Relaxed point defects in MgSc2Se4 (Fd-3m)

Each is one defect in a periodic cell, named by the atoms that it adds and removes. Nearby atoms may have rearranged, and its site needn't be the most stable one. Unless it was free, the lattice is the bulk crystal's, which may come from another functional.

One Se vacancy (Mg10Sc20Se39), relaxed in r2SCAN+rVV10:
69
Lattice="11.1338 0 0 5.5669 -5.5669 11.1338 -11.1338 -5.5669 -16.7007" pbc="T T T"
Se -5.483 -5.489 -14.002
Sc -2.731 -5.563 -13.934
Se -0.021 -5.582 -13.877
Mg -6.938 -6.978 -12.525
Se -0.084 -8.279 -11.23
Se -2.709 -5.657 -11.233
Sc -0.014 -5.585 -11.185
Se 2.697 -5.49 -11.085
Mg -4.202 -4.182 -9.775
Se 0.081 -5.49 -8.463
Se 2.702 -2.867 -8.458
Se -2.856 -8.43 -8.437
Sc 2.777 -5.582 -8.361
Sc -0.011 -2.791 -8.367
Sc -5.549 -8.364 -8.289
Se 2.876 -8.28 -8.258
Se -5.655 -5.66 -8.277
Mg -1.375 -6.96 -6.971
Se 2.851 -5.653 -5.658
Se -0.09 -2.716 -5.666
Sc 2.836 -8.361 -5.558
Se 5.545 -8.302 -5.574
Sc 5.548 -5.609 -5.581
Sc -2.798 -2.798 -5.583
Se 2.682 -11.054 -5.492
Se 0.083 -8.439 -5.489
Se -2.876 -5.519 -5.488
Se 5.637 -2.888 -5.492
Mg 1.367 -4.19 -4.166
Mg -3.743 -9.311 -3.743
Se 2.68 -8.424 -2.857
Se 5.643 -5.513 -2.874
Se 8.264 -2.884 -2.869
Sc 0.013 -8.385 -2.819
Sc 8.321 -5.552 -2.813
Sc 5.546 -2.792 -2.79
Se -0.138 -5.703 -2.73
Se 2.845 -2.699 -2.689
Mg 4.151 -6.945 -1.38
Mg 9.737 -1.383 -1.383
Se -0.135 -8.294 -0.138
Se 8.399 -5.703 -0.137
Se 5.472 -2.712 -0.088
Se 5.647 -8.442 0.045
Sc 8.323 -8.381 0.007
Sc -0.022 -5.581 -0.016
Sc 2.769 -2.724 0.014
Se 2.833 -0.013 -0.01
Sc 5.531 -0.009 -0.004
Se 2.675 -5.464 0.071
Se 0.066 -2.882 0.067
Mg 6.962 -4.192 1.372
Se 11.194 -5.47 2.683
Se 2.702 -2.872 2.709
Se 2.852 -8.282 2.844
Sc 2.763 -5.572 2.769
Se 8.435 -2.697 2.847
Sc 11.14 -2.731 2.767
Se 5.476 -5.656 2.855
Mg 9.741 -6.952 4.177
Se 2.858 -5.667 5.478
Sc 5.569 -5.572 5.566
Sc 8.343 -2.799 5.558
Se 8.266 -5.497 5.673
Se 5.646 -2.875 5.678
Mg 12.527 -4.181 6.957
Se 5.644 -5.494 8.267
Se 11.045 -5.661 8.428
Sc 8.342 -5.557 8.41
